Relaxed point defects in As2SeS2 (P21/c)

Each is one defect in a periodic cell, named by the atoms that it adds and removes. Nearby atoms may have rearranged, and its site needn't be the most stable one. Unless it was free, the lattice is the bulk crystal's, which may come from another functional.

Se in place of one As atom (As23S24Se13, atomic moments summing to 0.7 μB), relaxed in HSE06:
60
Lattice="0 9.4585 0 1.5052 0 11.3066 13.431 0 -0.7138" pbc="T T T"
As 12.093 3.12 -0.414
As 7.605 3.143 -0.239
As 3.165 3.109 0.025
S 13.553 7.505 0.425
S 8.833 7.586 0.712
S 11.399 1.3 0.766
S 4.53 7.518 0.839
S 6.959 1.314 0.955
S 2.51 1.28 1.209
Se 9.244 4.023 1.336
Se 4.786 3.977 1.605
Se 0.347 3.937 1.845
As 12.608 5.958 1.827
As 7.992 5.946 2.107
As 3.589 5.99 2.261
As 12.864 1.164 2.466
As 8.335 1.27 2.736
As 3.874 1.236 2.996
Se 11.666 8.629 3.182
Se 7.13 8.716 3.395
S 13.98 5.968 3.605
Se 2.655 8.698 3.658
S 9.387 5.992 3.854
S 12.08 2.68 3.983
S 4.934 6.003 4.064
S 7.436 2.792 4.182
S 3.009 2.768 4.46
As 13.306 7.8 4.781
As 8.73 7.846 5.005
As 4.288 7.841 5.24
As 10.665 1.516 5.291
As 6.103 1.625 5.574
As 1.661 1.608 5.85
S 11.963 6.594 6.145
S 7.326 6.713 6.35
S 9.929 3.341 6.423
S 2.922 6.695 6.623
S 5.459 3.457 6.755
Se 12.241 0.652 6.915
S 1.003 3.446 7.018
Se 7.778 0.768 7.121
Se 3.32 0.77 7.424
As 10.99 8.09 7.55
As 6.554 8.257 7.849
As 2.122 8.232 8.117
As 11.259 3.568 8.21
As 6.885 3.495 8.495
Se 9.893 5.458 8.698
As 2.381 3.479 8.791
Se 14.634 5.484 8.799
Se 5.698 5.49 9.214
S 12.343 8.195 9.405
S 8.007 8.175 9.565
S 10.474 2.001 9.702
S 3.549 8.156 9.847
S 6.031 1.952 9.96
S 1.469 1.932 10.213
Se 11.727 6.524 10.664
As 7.369 6.344 10.752
As 2.904 6.323 11.032

Se in place of one As atom (As23S24Se13, charge -1), relaxed in HSE06:
60
Lattice="0 9.4585 0 1.5052 0 11.3066 13.431 0 -0.7138" pbc="T T T"
As 12.103 3.137 -0.393
Se 10.436 6.592 -0.439
As 7.7 3.194 -0.23
As 3.157 3.114 0.022
S 8.797 7.545 0.729
S 11.409 1.297 0.76
S 4.581 7.523 0.825
S 7.013 1.341 0.908
S 2.521 1.273 1.197
S 0.274 7.518 1.19
Se 9.281 4 1.43
Se 4.785 3.985 1.594
Se 0.385 3.934 1.852
As 12.697 5.985 1.864
As 7.987 5.925 2.113
As 3.595 6.006 2.233
As 12.889 1.129 2.453
As 8.332 1.271 2.735
As 3.842 1.24 3.02
Se 11.691 8.583 3.174
Se 7.071 8.749 3.391
Se 2.614 8.701 3.656
S 9.345 6.018 3.894
S 12.122 2.627 3.971
S 4.911 6.021 4.059
S 7.396 2.806 4.15
S 0.618 5.985 4.361
S 2.945 2.761 4.465
As 13.272 7.788 4.871
As 8.66 7.876 5.009
As 4.269 7.867 5.231
As 10.712 1.418 5.286
As 6.1 1.635 5.567
As 1.584 1.617 5.883
S 12.004 6.415 6.137
S 9.935 3.256 6.348
S 7.183 6.79 6.32
S 5.462 3.477 6.737
S 2.948 6.711 6.65
Se 12.206 0.51 6.886
S 0.999 3.493 7.019
Se 7.784 0.796 7.117
Se 3.289 0.787 7.426
As 10.833 7.7 7.602
As 6.511 8.323 7.862
As 11.253 3.71 8.091
As 2.125 8.24 8.143
As 6.884 3.513 8.482
Se 9.766 5.519 8.514
As 2.369 3.504 8.797
Se 14.634 5.509 8.835
Se 5.69 5.502 9.202
S 12.217 8.145 9.403
S 8.019 8.187 9.533
S 10.56 2.138 9.649
S 6.022 1.968 9.945
S 3.572 8.179 9.861
S 1.461 1.954 10.21
As 7.401 6.344 10.711
As 2.959 6.321 11.033

One interstitial As atom (As25S24Se12, charge +3), relaxed in r2SCAN+rVV10:
61
Lattice="0 9.4585 0 1.5052 0 11.3066 13.431 0 -0.7138" pbc="T T T"
As 11.906 3.038 -0.324
As 7.681 3.115 -0.213
As 0.75 0.28 0.245
S 13.162 7.282 0.537
S 9.022 7.531 0.707
S 11.367 1.179 0.826
S 6.991 1.264 0.934
S 4.477 7.609 0.902
S 2.453 1.543 1.005
Se 9.31 3.948 1.429
Se 4.826 4.034 1.505
Se 0.29 3.879 1.825
As 12.443 5.733 2.133
As 8.062 5.96 2.108
As 3.59 6.001 2.314
As 12.816 1.139 2.605
As 8.349 1.237 2.727
As 3.753 1.017 2.875
Se 11.592 8.608 3.309
Se 7.102 8.696 3.424
S 13.997 5.914 3.728
Se 2.512 8.559 3.68
S 12.028 2.759 4.003
S 9.35 5.974 3.965
S 7.436 2.843 4.13
S 4.96 5.947 4.103
S 3.066 2.664 4.304
As 13.259 7.77 4.898
As 8.677 7.835 5.085
As 4.353 7.827 5.232
As 10.585 1.626 5.352
As 6.079 1.674 5.461
As 1.698 1.591 5.772
S 11.904 6.605 6.245
S 9.938 3.499 6.48
S 7.124 6.847 6.455
S 5.42 3.523 6.66
S 3.1 6.679 6.788
Se 12.269 0.762 6.893
S 1.15 3.506 6.935
Se 7.775 0.909 7.154
Se 3.353 0.756 7.378
As 11.06 8.224 7.666
As 2.04 8.252 8.022
As 6.528 8.444 8.012
As 11.35 3.593 8.231
As 7.008 3.403 8.26
As 2.522 3.502 8.674
Se 14.625 5.399 8.751
Se 10.081 5.548 8.981
S 14.765 1.842 9.347
Se 5.804 5.48 9.308
S 12.5 8.179 9.408
S 8.075 8.268 9.646
S 10.577 1.981 9.703
S 6.049 2.043 9.833
S 3.346 8.25 10.039
As 11.784 6.335 10.569
As 4.913 3.669 10.889
As 7.447 6.489 10.912
As 2.664 6.149 11.236

One interstitial As atom (As25S24Se12, charge +1), loosely relaxed in r2SCAN+rVV10:
61
Lattice="0 9.4585 0 1.5052 0 11.3066 13.431 0 -0.7138" pbc="T T T"
As 11.996 3.057 -0.507
As 7.614 3.038 -0.249
As 3.135 3.146 0.039
S 13.38 7.517 0.45
S 9.019 7.532 0.643
S 11.297 1.244 0.696
S 6.956 1.186 0.934
S 4.483 7.547 0.916
Se 13.638 3.955 1.107
S 2.542 1.319 1.28
Se 9.231 3.921 1.367
Se 4.858 4.002 1.571
As 12.414 5.96 1.802
As 7.995 5.95 1.996
As 12.731 1.264 2.436
As 3.66 5.981 2.38
As 8.322 1.163 2.719
As 4.101 1.388 2.909
Se 11.616 8.693 3.305
Se 7.04 8.646 3.38
Se 3.001 8.794 3.713
S 9.296 5.92 3.827
S 11.914 2.801 3.954
S 5.126 5.961 4.109
S 7.506 2.776 4.155
S 0.569 6.068 4.264
S 3.211 2.878 4.445
As 13.699 8.263 4.42
As 8.697 7.803 4.986
As 10.545 1.578 5.282
As 4.601 7.842 5.297
As 6.152 1.637 5.566
As 1.918 1.596 5.77
As 13.356 6.264 5.857
S 11.195 6.457 6.245
S 7.396 6.657 6.45
S 9.827 3.371 6.505
S 3.108 6.727 6.641
S 5.512 3.502 6.739
Se 12.26 0.632 6.803
S 1.068 3.333 7.007
Se 7.795 0.777 7.173
Se 3.531 0.837 7.47
As 10.914 8.276 7.699
As 6.573 8.25 7.916
As 2.265 8.307 8.101
As 11.276 3.493 8.238
As 6.88 3.502 8.531
As 2.446 3.452 8.796
Se 14.656 5.471 8.795
Se 10.004 5.37 9.16
Se 5.654 5.508 9.244
S 12.495 8.066 9.281
S 10.49 1.873 9.674
S 7.986 8.22 9.665
S 5.943 1.944 9.958
S 3.55 8.211 9.953
S 1.512 1.89 10.227
As 11.776 6.285 10.56
As 7.316 6.365 10.826
As 2.86 6.349 11.09

One interstitial As atom (As25S24Se12, charge -1), loosely relaxed in r2SCAN+rVV10:
61
Lattice="0 9.4585 0 1.5052 0 11.3066 13.431 0 -0.7138" pbc="T T T"
As 11.783 3.047 -0.487
As 7.826 3.029 -0.32
As 3.099 3.116 0.024
S 13.362 7.485 0.443
S 8.801 7.536 0.666
S 11.234 1.247 0.8
S 7.018 1.235 0.933
S 4.6 7.538 0.93
S 2.478 1.266 1.221
Se 9.227 4.002 1.427
Se 4.816 3.967 1.543
Se 0.278 3.884 1.82
As 12.607 5.871 1.932
As 7.864 5.929 2.018
As 3.632 5.974 2.324
As 12.771 1.23 2.452
As 8.285 1.239 2.781
As 3.998 1.278 2.887
Se 11.642 8.635 3.285
Se 7.049 8.696 3.465
Se 2.834 8.716 3.628
S 9.207 5.906 3.819
S 12 2.808 3.95
S 4.997 5.935 4.134
S 7.295 2.799 4.169
S 0.724 6.019 4.273
S 3.17 2.799 4.415
As 13.603 8.012 4.558
As 8.688 7.76 5.035
As 10.681 1.546 5.312
As 4.413 7.827 5.282
As 5.991 1.617 5.577
S 11.434 5.455 5.714
As 1.765 1.661 5.803
S 7.293 6.647 6.43
S 9.635 3.151 6.529
As 12.796 6.924 6.603
S 2.987 6.719 6.676
S 5.386 3.477 6.779
Se 12.418 0.953 6.9
S 1.204 3.549 6.973
Se 7.695 0.737 7.131
Se 3.371 0.779 7.461
As 11.371 4.099 7.627
As 11.147 8.45 7.62
As 6.471 8.227 7.905
As 2.175 8.238 8.221
As 6.829 3.47 8.524
Se 10.013 5.754 8.824
As 2.407 3.374 8.89
Se 5.63 5.485 9.263
S 14.697 1.855 9.473
Se 1.315 5.465 9.577
S 7.921 8.243 9.625
S 12.294 8.427 9.57
S 10.879 2.155 9.719
S 5.929 1.912 9.958
S 3.598 8.175 9.979
As 11.653 6.446 10.509
As 7.354 6.347 10.784
As 2.912 6.351 11.194

One interstitial As atom (As25S24Se12, atomic moments summing to 0.5 μB), relaxed in r2SCAN+rVV10:
61
Lattice="0 9.4585 0 1.5052 0 11.3066 13.431 0 -0.7138" pbc="T T T"
As 12.132 3.07 -0.398
As 7.688 3.119 -0.23
As 3.152 3.1 -0.04
S 13.491 7.501 0.418
S 8.953 7.53 0.652
S 11.498 1.214 0.779
S 4.514 7.509 0.818
S 6.92 1.252 0.899
S 2.52 1.243 1.136
Se 9.281 3.924 1.444
Se 4.833 3.943 1.531
Se 0.428 3.916 1.828
As 12.705 5.917 1.91
As 8.006 5.942 2.052
As 3.611 5.947 2.252
As 12.946 1.185 2.509
As 8.282 1.073 2.663
As 3.968 1.239 2.869
Se 6.891 8.632 3.259
Se 11.798 8.641 3.351
Se 2.759 8.696 3.585
S 9.322 6.011 3.874
S 12.11 2.777 3.969
S 4.992 5.937 4.041
S 7.566 2.72 4.139
S 0.88 5.966 4.206
S 3.114 2.792 4.355
As 13.633 7.827 4.727
As 8.581 7.907 4.94
As 4.402 7.82 5.204
As 10.74 1.64 5.364
As 6.139 1.628 5.497
As 1.785 1.604 5.742
As 12.446 6.053 5.915
S 7.218 6.738 6.345
S 10.077 3.473 6.579
S 3.044 6.658 6.622
S 10.61 7.053 6.61
S 5.485 3.497 6.659
S 1.096 3.442 6.929
Se 12.424 0.796 6.953
Se 7.784 0.789 7.117
Se 3.422 0.781 7.368
As 6.518 8.294 7.887
As 2.183 8.244 8.062
As 10.88 8.765 8.106
As 11.511 3.44 8.342
As 6.878 3.52 8.432
As 2.434 3.498 8.741
Se 14.628 5.507 8.716
Se 5.627 5.501 9.156
Se 10.22 5.293 9.297
S 12.607 8.106 9.399
S 8.009 8.155 9.577
S 10.606 1.888 9.792
S 5.988 1.94 9.86
S 3.542 8.217 9.865
S 1.514 1.926 10.168
As 7.313 6.312 10.735
As 11.893 6.344 10.69
As 2.882 6.358 11.013

One interstitial As atom (As25S24Se12, charge +2, atomic moments summing to 0.5 μB), loosely relaxed in r2SCAN+rVV10:
61
Lattice="0 9.4585 0 1.5052 0 11.3066 13.431 0 -0.7138" pbc="T T T"
As 11.886 2.995 -0.435
As 7.649 3.14 -0.209
As 1.023 5.997 -0.015
S 12.902 7.125 0.473
S 8.935 7.493 0.687
As 1.118 9.376 0.665
S 11.212 1.181 0.774
S 6.991 1.272 0.924
S 4.732 7.702 0.926
S 2.726 1.491 1
Se 9.274 3.969 1.454
Se 4.884 4.095 1.549
Se 0.274 3.794 1.792
As 7.996 5.949 2.14
As 12.453 5.594 2.181
As 3.662 6.132 2.238
As 12.764 1.043 2.419
As 8.297 1.304 2.765
As 3.904 1.107 2.937
Se 11.574 8.55 3.271
Se 7.061 8.748 3.45
Se 2.559 8.636 3.588
S 12.156 2.662 3.93
S 9.293 6.004 3.989
S 7.319 2.898 4.123
S 4.871 5.981 4.141
S 3.063 2.71 4.352
S 0.685 5.928 4.355
As 13.329 7.768 4.817
As 8.636 7.883 5.09
As 10.671 1.587 5.282
As 4.305 7.873 5.269
As 6.019 1.728 5.518
As 1.697 1.604 5.8
S 12.024 6.562 6.179
S 10.001 3.473 6.372
S 7.081 6.905 6.465
S 5.353 3.588 6.69
S 3.033 6.758 6.831
Se 12.295 0.729 6.878
S 1.093 3.492 6.934
Se 7.784 0.973 7.123
Se 3.354 0.8 7.481
As 11.059 8.163 7.546
As 6.563 8.516 8.04
As 6.998 3.596 8.227
As 11.333 3.589 8.187
As 2.065 8.313 8.154
Se 14.545 5.407 8.74
As 2.345 3.383 8.792
Se 10.001 5.536 8.844
Se 5.79 5.559 9.333
S 14.678 1.812 9.408
S 12.368 8.179 9.383
S 8.184 8.305 9.597
S 10.503 2.003 9.658
S 6.186 2.153 9.82
S 3.42 8.094 10.23
As 11.678 6.305 10.503
As 7.56 6.506 10.858
As 4.961 3.657 10.956

One interstitial As atom (As25S24Se12, charge +3), relaxed in HSE06:
61
Lattice="0 9.4585 0 1.5052 0 11.3066 13.431 0 -0.7138" pbc="T T T"
As 12.294 3.19 -0.487
As 7.645 3.162 -0.295
As 2.845 3.079 -0.056
S 13.537 7.604 0.369
S 11.61 1.333 0.604
S 8.955 7.479 0.682
S 6.684 1.496 0.899
S 4.308 6.964 1
Se 9.33 3.91 1.246
S 2.333 1.461 1.452
As 12.446 6.101 1.698
Se 4.679 3.944 1.754
Se 0.291 4.083 1.943
As 4.701 8.927 1.968
As 8.091 5.858 2.058
As 8.172 0.912 2.447
As 12.734 1.371 2.544
As 3.429 5.811 2.766
As 3.88 2.037 3.04
Se 11.453 8.805 3.013
Se 6.8 8.524 3.24
S 13.581 6.105 3.669
Se 2.993 8.636 3.686
S 9.556 5.772 3.787
S 11.659 2.873 3.896
S 7.868 2.463 4.137
S 5.078 5.953 4.274
S 2.803 3.21 4.609
As 12.904 7.958 4.699
As 9.092 7.57 5.062
As 10.291 1.667 5.176
As 6.281 1.524 5.523
As 4.427 7.785 5.453
As 1.662 1.704 5.85
S 11.206 7.09 6.104
S 14.267 3.417 6.384
S 9.751 3.382 6.54
S 7.792 6.465 6.497
S 2.823 6.78 6.642
S 5.766 3.391 6.694
Se 12.153 0.936 7.019
Se 7.795 0.583 7.137
Se 3.405 0.865 7.299
As 6.66 7.999 7.762
As 10.799 8.575 7.945
As 2.156 8.381 8.124
As 11.296 3.028 8.153
As 6.928 3.151 8.601
As 2.448 3.773 8.6
Se 14.575 5.626 8.705
Se 10.01 5.55 8.948
Se 6.109 5.319 9.287
S 12.441 8.116 9.342
S 10.328 1.743 9.734
S 7.842 8.241 9.695
S 3.641 8.205 9.804
S 5.65 1.803 9.962
S 1.996 2.194 10.245
As 8.078 6.146 10.418
As 11.708 6.298 10.542
As 2.872 6.407 10.958

One interstitial As atom (As25S24Se12, charge +2, atomic moments summing to 0.5 μB), relaxed in HSE06:
61
Lattice="0 9.4585 0 1.5052 0 11.3066 13.431 0 -0.7138" pbc="T T T"
As 11.912 3.027 -0.403
As 7.645 3.151 -0.184
As 1.039 6.051 -0.051
S 12.919 7.137 0.438
S 8.918 7.476 0.64
As 1.149 9.41 0.663
S 11.26 1.212 0.79
S 4.699 7.652 0.893
S 6.977 1.31 0.962
S 2.773 1.467 1.007
Se 9.25 3.977 1.453
Se 4.857 4.109 1.547
Se 0.28 3.826 1.79
As 12.463 5.635 2.133
As 8 5.96 2.102
As 3.652 6.124 2.24
As 12.777 1.063 2.448
As 8.296 1.31 2.78
As 3.891 1.116 2.994
Se 11.588 8.569 3.252
Se 7.071 8.765 3.44
Se 2.58 8.643 3.621
S 9.294 6.035 3.938
S 12.161 2.65 3.957
S 4.88 6.018 4.123
S 7.352 2.87 4.165
S 0.656 5.964 4.335
S 3.026 2.696 4.382
As 13.307 7.78 4.793
As 8.638 7.89 5.056
As 10.687 1.576 5.309
As 4.298 7.894 5.257
As 6.046 1.7 5.542
As 1.684 1.586 5.832
S 11.997 6.583 6.145
S 10.017 3.434 6.419
S 7.114 6.892 6.423
S 5.374 3.546 6.705
S 3.023 6.787 6.809
Se 12.283 0.708 6.897
S 1.079 3.462 6.963
Se 7.766 0.933 7.136
Se 3.342 0.806 7.476
As 11.057 8.151 7.529
As 6.559 8.461 7.988
As 2.064 8.33 8.146
As 11.324 3.563 8.24
As 6.991 3.576 8.252
Se 14.566 5.406 8.732
As 2.35 3.392 8.8
Se 10.016 5.517 8.853
Se 5.797 5.521 9.328
S 14.703 1.86 9.441
S 12.367 8.135 9.352
S 8.143 8.259 9.573
S 10.491 2.008 9.708
S 6.182 2.158 9.84
S 3.38 8.114 10.195
As 11.668 6.288 10.482
As 7.542 6.476 10.842
As 4.956 3.655 10.957

One interstitial As atom (As25S24Se12, charge +1), loosely relaxed in HSE06:
61
Lattice="0 9.4585 0 1.5052 0 11.3066 13.431 0 -0.7138" pbc="T T T"
As 12.013 3.078 -0.483
As 7.622 3.055 -0.221
As 3.155 3.153 0.067
S 13.368 7.487 0.402
S 9.008 7.512 0.605
S 11.321 1.288 0.732
S 4.471 7.528 0.875
S 6.963 1.23 0.965
Se 13.628 3.972 1.118
S 2.557 1.353 1.316
Se 9.219 3.946 1.375
Se 4.84 4.018 1.59
As 12.412 5.968 1.771
As 7.993 5.968 1.971
As 3.667 5.999 2.359
As 12.736 1.284 2.47
As 8.317 1.181 2.748
As 4.091 1.396 2.96
Se 11.635 8.721 3.304
Se 7.04 8.667 3.359
S 13.955 6.102 3.535
Se 3.004 8.801 3.695
S 9.295 5.962 3.792
S 11.918 2.784 3.987
S 5.116 5.994 4.084
S 7.513 2.756 4.199
As 13.712 8.271 4.391
S 3.208 2.861 4.487
As 8.682 7.826 4.948
As 10.555 1.571 5.313
As 4.588 7.858 5.269
As 6.161 1.619 5.597
As 1.919 1.599 5.815
As 13.34 6.309 5.818
S 11.184 6.49 6.194
S 7.401 6.675 6.405
S 9.854 3.343 6.544
S 3.104 6.745 6.597
Se 12.242 0.616 6.807
S 5.518 3.462 6.772
S 1.077 3.32 7.047
Se 7.786 0.758 7.183
Se 3.508 0.8 7.477
As 10.91 8.255 7.665
As 6.571 8.229 7.874
As 2.255 8.272 8.074
As 11.282 3.469 8.276
As 6.878 3.484 8.558
As 2.451 3.429 8.828
Se 14.68 5.449 8.779
Se 10.036 5.36 9.147
Se 5.666 5.487 9.228
S 12.478 8.011 9.241
S 7.968 8.181 9.627
S 10.507 1.89 9.727
S 3.538 8.165 9.913
S 5.959 1.955 9.993
S 1.533 1.909 10.274
As 11.774 6.267 10.544
As 7.302 6.349 10.797
As 2.862 6.327 11.067

One interstitial As atom (As25S24Se12, atomic moments summing to 0.5 μB), relaxed in HSE06:
61
Lattice="0 9.4585 0 1.5052 0 11.3066 13.431 0 -0.7138" pbc="T T T"
As 12.145 3.078 -0.385
As 7.703 3.118 -0.211
As 3.169 3.111 -0.014
S 13.473 7.472 0.353
S 8.953 7.513 0.616
S 11.506 1.255 0.816
S 4.495 7.5 0.781
S 6.941 1.286 0.921
S 2.538 1.282 1.177
Se 9.265 3.95 1.446
Se 4.818 3.97 1.545
Se 0.415 3.928 1.832
As 12.716 5.934 1.87
As 8.022 5.964 2.031
As 3.61 5.97 2.229
As 12.943 1.204 2.545
As 8.278 1.1 2.693
As 3.968 1.259 2.913
Se 6.896 8.656 3.235
Se 11.802 8.654 3.326
Se 2.766 8.716 3.577
S 9.325 6.059 3.851
S 12.104 2.755 4.013
S 4.99 5.982 4.006
S 7.562 2.704 4.176
S 0.875 6.017 4.159
S 3.118 2.78 4.4
As 13.617 7.833 4.688
As 8.553 7.932 4.906
As 4.393 7.843 5.172
As 10.746 1.623 5.407
As 6.142 1.615 5.527
As 1.789 1.595 5.776
As 12.453 6.085 5.909
S 7.217 6.758 6.306
S 10.084 3.438 6.615
S 3.048 6.671 6.576
S 10.61 7.071 6.583
S 5.492 3.459 6.695
Se 12.405 0.772 6.976
S 1.113 3.411 6.973
Se 7.76 0.769 7.132
Se 3.41 0.754 7.377
As 6.506 8.275 7.853
As 2.182 8.217 8.022
As 10.867 8.738 8.099
As 11.494 3.437 8.379
As 6.876 3.5 8.461
Se 14.663 5.47 8.714
As 2.445 3.458 8.78
Se 5.643 5.479 9.147
Se 10.234 5.306 9.277
S 12.587 8.055 9.367
S 7.981 8.124 9.543
S 10.618 1.895 9.819
S 3.535 8.172 9.817
S 6.007 1.952 9.901
S 1.529 1.919 10.21
As 7.3 6.306 10.712
As 11.894 6.325 10.673
As 2.89 6.335 10.983

One interstitial As atom (As25S24Se12, charge -1), relaxed in HSE06:
61
Lattice="0 9.4585 0 1.5052 0 11.3066 13.431 0 -0.7138" pbc="T T T"
As 11.81 3.099 -0.436
As 7.854 3.037 -0.303
As 3.113 3.133 0.064
S 13.359 7.468 0.394
S 8.787 7.52 0.615
S 11.238 1.301 0.821
S 4.582 7.522 0.893
S 7.036 1.274 0.957
S 2.502 1.303 1.263
Se 9.223 4.016 1.436
Se 4.811 3.994 1.562
Se 0.273 3.902 1.835
As 12.612 5.899 1.896
As 7.87 5.94 1.981
As 3.631 5.991 2.301
As 12.753 1.245 2.481
As 8.291 1.248 2.799
As 3.998 1.296 2.938
Se 11.641 8.664 3.267
Se 7.068 8.708 3.451
Se 2.839 8.736 3.626
S 9.206 5.942 3.78
S 11.988 2.791 3.985
S 4.989 5.974 4.102
S 7.306 2.773 4.201
S 0.703 6.055 4.243
S 3.173 2.783 4.465
As 13.568 8.013 4.549
As 8.684 7.772 5.006
As 10.689 1.535 5.343
As 4.403 7.844 5.253
As 6.01 1.595 5.602
S 11.4 5.432 5.743
As 1.778 1.645 5.839
S 7.291 6.662 6.389
S 9.657 3.134 6.559
S 2.98 6.737 6.628
As 12.784 6.893 6.572
S 5.401 3.436 6.805
Se 12.409 0.923 6.911
S 1.217 3.513 7.011
Se 7.682 0.712 7.142
Se 3.368 0.761 7.469
As 11.373 4.102 7.63
As 11.158 8.418 7.604
As 6.465 8.2 7.866
As 2.175 8.221 8.172
As 6.824 3.457 8.55
Se 10.024 5.74 8.828
As 2.403 3.365 8.925
Se 5.634 5.464 9.251
S 14.689 1.891 9.519
S 12.295 8.391 9.55
Se 1.322 5.45 9.551
S 7.894 8.206 9.595
S 10.92 2.187 9.75
S 3.58 8.132 9.93
S 5.931 1.936 9.997
As 11.649 6.427 10.491
As 7.336 6.331 10.76
As 2.899 6.332 11.154

One interstitial Se atom (As24S24Se13, charge -2), loosely relaxed in r2SCAN+rVV10:
61
Lattice="0 9.4585 0 1.5052 0 11.3066 13.431 0 -0.7138" pbc="T T T"
As 12.056 3.013 -0.488
As 7.586 3.096 -0.22
As 3.383 3.371 0.085
S 12.517 7.138 0.303
S 11.366 1.159 0.675
S 9.101 7.468 0.656
S 7.014 1.215 0.937
S 4.772 7.714 0.902
S 2.68 1.479 1.146
Se 9.262 3.933 1.366
Se 5.026 4.158 1.695
Se 0.291 3.811 1.845
Se 1.156 8.414 1.976
As 12.287 5.531 2.065
As 8.091 5.968 2.075
As 12.834 1.033 2.402
As 3.87 6.255 2.443
As 8.356 1.246 2.764
As 4.091 1.374 2.897
Se 11.492 8.615 3.211
S 13.917 5.909 3.524
Se 7.124 8.698 3.472
Se 2.944 8.764 3.632
S 11.967 2.692 3.91
S 9.422 5.931 3.904
S 7.435 2.816 4.17
S 5.295 6.128 4.241
S 3.152 2.83 4.435
As 13.239 7.783 4.696
As 8.838 7.824 5.057
As 10.576 1.553 5.246
As 6.107 1.645 5.593
As 4.722 7.902 5.561
As 1.729 1.596 5.707
S 11.966 6.543 6.087
S 9.859 3.402 6.398
S 7.61 6.623 6.497
S 3.11 6.652 6.624
Se 12.206 0.663 6.823
S 5.452 3.511 6.758
S 1.019 3.41 6.927
Se 7.777 0.764 7.142
Se 3.285 0.696 7.382
As 10.971 8.052 7.523
As 6.583 8.156 7.84
As 2.027 8.102 7.989
As 11.242 3.596 8.155
As 6.949 3.647 8.44
As 2.377 3.49 8.73
Se 14.553 5.434 8.653
Se 9.938 5.545 8.762
Se 5.768 5.629 9.272
S 12.369 8.125 9.296
S 10.443 1.994 9.639
S 8.186 8.28 9.612
S 3.172 8.293 9.949
S 6.129 2.122 9.961
S 1.485 1.883 10.148
As 11.832 6.254 10.47
As 7.561 6.487 10.809
As 2.563 6.543 11.24

One interstitial Se atom (As24S24Se13), loosely relaxed in r2SCAN+rVV10:
61
Lattice="0 9.4585 0 1.5052 0 11.3066 13.431 0 -0.7138" pbc="T T T"
As 12.12 3.087 -0.402
As 7.654 3.146 -0.232
As 3.139 3.102 -0.034
S 13.472 7.502 0.408
S 8.909 7.564 0.635
S 11.458 1.25 0.8
S 4.476 7.516 0.821
S 6.874 1.284 0.884
S 2.499 1.249 1.145
Se 4.812 3.949 1.546
Se 9.22 3.963 1.456
Se 0.422 3.9 1.834
As 12.731 5.912 1.907
As 7.956 5.986 2.05
As 3.582 5.951 2.256
As 12.924 1.206 2.511
As 8.224 1.105 2.658
As 3.918 1.256 2.902
Se 6.817 8.674 3.241
Se 11.764 8.639 3.301
Se 2.716 8.696 3.594
S 9.264 6.049 3.869
S 12.099 2.788 3.992
S 4.971 5.948 4.043
S 7.505 2.745 4.14
S 0.915 5.988 4.201
S 3.038 2.802 4.378
As 13.596 7.815 4.684
As 8.52 7.957 4.905
As 4.372 7.825 5.212
As 10.709 1.653 5.371
As 6.095 1.648 5.505
As 1.721 1.618 5.782
Se 12.36 6.134 5.887
S 7.203 6.772 6.343
S 10.028 3.476 6.587
S 3.025 6.659 6.633
S 10.563 7.13 6.575
S 5.444 3.514 6.667
Se 12.381 0.803 6.968
S 1.082 3.461 6.977
Se 7.754 0.819 7.117
Se 3.372 0.763 7.378
As 6.485 8.326 7.878
As 2.15 8.217 8.093
As 10.847 8.773 8.135
As 11.464 3.473 8.348
As 6.847 3.532 8.431
As 2.447 3.452 8.775
Se 14.686 5.48 8.767
Se 5.598 5.515 9.146
Se 10.195 5.345 9.278
S 12.582 8.071 9.382
S 7.962 8.179 9.578
S 10.598 1.921 9.814
S 5.977 1.945 9.865
S 3.541 8.208 9.873
S 1.495 1.896 10.198
As 7.274 6.333 10.728
As 11.862 6.343 10.714
As 2.918 6.347 11.048

One interstitial Se atom (As24S24Se13, charge +2), loosely relaxed in r2SCAN+rVV10:
61
Lattice="0 9.4585 0 1.5052 0 11.3066 13.431 0 -0.7138" pbc="T T T"
As 10.576 6.621 -0.515
As 7.546 2.997 -0.368
As 12.224 3.126 -0.335
As 3.146 3.059 -0.036
S 13.586 7.486 0.493
S 8.98 7.7 0.621
S 11.588 1.243 0.806
S 4.503 7.457 0.834
S 6.933 1.229 0.864
S 2.442 1.228 1.145
Se 9.176 4.091 1.054
Se 4.845 3.893 1.536
Se 0.529 3.897 1.927
As 12.718 5.882 1.898
As 7.954 6.059 1.925
As 3.617 5.884 2.28
As 8.397 1.102 2.604
As 12.94 1.267 2.59
As 3.883 1.153 2.881
Se 7.051 8.654 3.324
Se 11.776 8.681 3.347
Se 2.662 8.625 3.627
S 9.275 5.891 3.739
S 11.92 2.827 3.967
S 5.021 5.935 4.041
S 7.694 2.709 4.11
S 3.106 2.735 4.372
S 0.727 5.915 4.384
As 13.543 7.832 4.788
As 8.665 7.742 4.941
As 10.481 1.641 5.207
As 4.359 7.795 5.211
As 6.188 1.618 5.455
As 1.801 1.587 5.809
Se 12.227 6.045 5.767
S 7.234 6.637 6.304
S 9.936 3.417 6.564
S 5.482 3.456 6.609
S 3.027 6.659 6.651
Se 12.212 0.794 6.891
S 1.115 3.46 6.938
Se 7.783 0.724 7.093
S 10.601 6.802 7.197
Se 3.468 0.782 7.402
As 6.486 8.218 7.805
As 11.68 3.222 7.983
As 2.219 8.254 8.12
As 6.83 3.514 8.413
As 10.834 9.07 8.528
As 2.447 3.509 8.762
Se 14.675 5.531 8.776
Se 10.537 5.531 9.047
Se 5.56 5.482 9.111
S 7.92 8.123 9.55
S 12.728 8.38 9.519
S 5.97 1.907 9.845
S 10.864 1.975 9.794
S 3.61 8.206 9.894
S 1.475 1.943 10.153
As 7.251 6.265 10.692
As 2.965 6.34 11.045
